Relaxed crystal structures

C2N2S3 (Pnma), relaxed in r2SCAN+D4:
{"group": "Pnma", "cell": {"a": 9.953, "b": 12.744, "c": 4.194}, "sites": [["C", "8d", 0.2096, 0.1094, 0.0151], ["N", "8d", 0.1905, 0.5999, 0.3747], ["S", "4c", 0.4827, 0.25, 0.49], ["S", "8d", 0.0673, 0.1201, 0.2291]]}

S2N2 (P21/c), relaxed in r2SCAN:
{"group": "P2_1/c", "cell": {"a": 4.452, "b": 3.876, "c": 8.522, "beta": 106.08}, "sites": [["S", "4e", 0.2009, 0.1188, 0.1049], ["N", "4e", -0.1775, 0.051, 0.0748]]}

C6S8 (P-1), relaxed in r2SCAN+D4:
{"group": "P-1", "cell": {"a": 3.967, "b": 11.241, "c": 7.665, "alpha": 99.53, "beta": 65.53, "gamma": 69.28}, "sites": [["C", "2i", 0.0155, -0.0641, -0.002], ["C", "2i", 0.09, -0.1635, -0.1765], ["C", "2i", 0.0302, -0.2781, 0.0977], ["S", "2i", -0.0458, -0.114, 0.209], ["S", "2i", 0.1458, -0.1456, -0.3944], ["S", "2i", 0.1278, -0.318, -0.1512], ["S", "2i", 0.0011, -0.3783, 0.2286]]}

C8N4S6 (P-1), relaxed in r2SCAN+D4:
{"group": "P-1", "cell": {"a": 3.944, "b": 10.836, "c": 8.325, "alpha": 89.12, "beta": 86.72, "gamma": 62.31}, "sites": [["C", "2i", 0.0615, -0.0544, 0.0537], ["C", "2i", 0.0784, -0.1868, 0.0125], ["C", "2i", 0.3104, -0.2173, 0.3027], ["C", "2i", -0.0392, -0.3178, -0.1666], ["N", "2i", -0.0353, -0.2019, -0.1264], ["N", "2i", -0.0648, -0.4148, -0.2099], ["S", "2i", 0.1991, -0.0467, 0.2466], ["S", "2i", 0.2498, -0.3164, 0.1551], ["S", "2i", 0.4646, -0.277, 0.4781]]}

CN4S3 (P1), relaxed in r2SCAN+D4:
{"group": "P1", "cell": {"a": 5.262, "b": 5.723, "c": 5.547, "alpha": 71.5, "beta": 92.02, "gamma": 66.16}, "sites": [["S", "1a", 0, 0, 0], ["S", "1a", -0.2649, 0.4422, -0.0469], ["S", "1a", -0.3932, 0.0611, 0.3168], ["N", "1a", -0.3965, 0.3561, 0.2098], ["N", "1a", -0.171, -0.1249, 0.1963], ["N", "1a", -0.5001, -0.4338, -0.302], ["N", "1a", -0.7826, 0.3168, -0.3308], ["C", "1a", -0.6482, 0.4331, -0.3133]]}

C8N4S8 (P-1), relaxed in r2SCAN+D4:
{"group": "P-1", "cell": {"a": 3.895, "b": 10.367, "c": 11.78, "alpha": 82.35, "beta": 105.87, "gamma": 65.74}, "sites": [["C", "2i", 0.0225, -0.0562, 0.0448], ["C", "2i", 0.0196, -0.1891, 0.0187], ["C", "2i", 0.136, -0.2257, 0.2549], ["C", "2i", -0.0034, -0.3401, -0.257], ["N", "2i", -0.0221, -0.2034, -0.0909], ["N", "2i", 0.0378, -0.344, -0.3505], ["S", "2i", 0.0896, -0.0526, 0.1969], ["S", "2i", 0.0846, -0.3204, 0.1436], ["S", "2i", 0.2152, -0.2901, 0.3973], ["S", "2i", -0.0463, -0.3545, -0.1185]]}

C4N4S4 (P-1), relaxed in r2SCAN+D4:
{"group": "P-1", "cell": {"a": 3.236, "b": 8.544, "c": 7.9, "alpha": 58.9, "beta": 73.14, "gamma": 67.26}, "sites": [["C", "2i", 0.0045, -0.0973, 0.0549], ["C", "2i", 0.0764, -0.2188, -0.0309], ["S", "2i", -0.0671, -0.2215, 0.3067], ["S", "2i", 0.1663, -0.1557, -0.2729], ["N", "2i", 0.0681, -0.403, 0.1149], ["N", "2i", 0, -0.4285, 0.2899]]}

C8N4S8 (P-1), relaxed in r2SCAN+D4:
{"group": "P-1", "cell": {"a": 3.901, "b": 11.792, "c": 9.505, "alpha": 89.35, "beta": 78.42, "gamma": 59.23}, "sites": [["C", "2i", 0.0022, -0.0415, 0.0521], ["C", "2i", 0.0415, -0.1674, 0.02], ["C", "2i", -0.01, -0.1476, 0.2963], ["C", "2i", 0.1043, -0.3909, -0.2246], ["N", "2i", 0.0587, -0.2056, -0.1105], ["N", "2i", 0.0844, -0.3232, -0.1241], ["S", "2i", -0.047, -0.0025, 0.2346], ["S", "2i", 0.0597, -0.2625, 0.1634], ["S", "2i", -0.0378, -0.1725, 0.4658], ["S", "2i", 0.1404, -0.4932, -0.3372]]}

S4N2 (P42nm), relaxed in r2SCAN+D4:
{"group": "P4_2nm", "cell": {"a": 11.202, "c": 3.782}, "sites": [["S", "4c", 0.1123, 0.1123, 0.217], ["N", "8d", 0.2448, 0.0721, 0.1562], ["S", "8d", 0.3559, 0.1507, -0.0135], ["S", "4c", 0.3237, 0.3237, 0.1525]]}

C8N4S8 (P2/c), relaxed in r2SCAN+D4:
{"group": "P2/c", "cell": {"a": 5.949, "b": 4.631, "c": 13.483, "beta": 111.92}, "sites": [["C", "4g", 0.1131, 0.0171, -0.0029], ["C", "4g", 0.0801, -0.3112, 0.1299], ["N", "4g", -0.1331, -0.2013, 0.0769], ["S", "4g", 0.3202, -0.1957, 0.0936], ["S", "4g", 0.1473, -0.5783, 0.2298]]}

C8N4S8 (P-1), relaxed in r2SCAN+D4:
{"group": "P-1", "cell": {"a": 3.945, "b": 16.459, "c": 6.172, "alpha": 84.51, "beta": 61.46, "gamma": 69.57}, "sites": [["C", "2i", -0.0282, -0.0053, 0.1211], ["C", "2i", -0.0049, 0.133, -0.0361], ["C", "2i", -0.0155, 0.2216, -0.063], ["C", "2i", -0.0712, 0.3496, 0.0792], ["N", "2i", 0.0407, 0.0825, -0.2085], ["N", "2i", -0.0436, 0.2654, 0.1135], ["S", "2i", -0.0693, 0.089, 0.2451], ["S", "2i", -0.0049, 0.2683, -0.3294], ["S", "2i", -0.0608, 0.3852, -0.2018], ["S", "2i", -0.121, 0.4195, 0.2765]]}
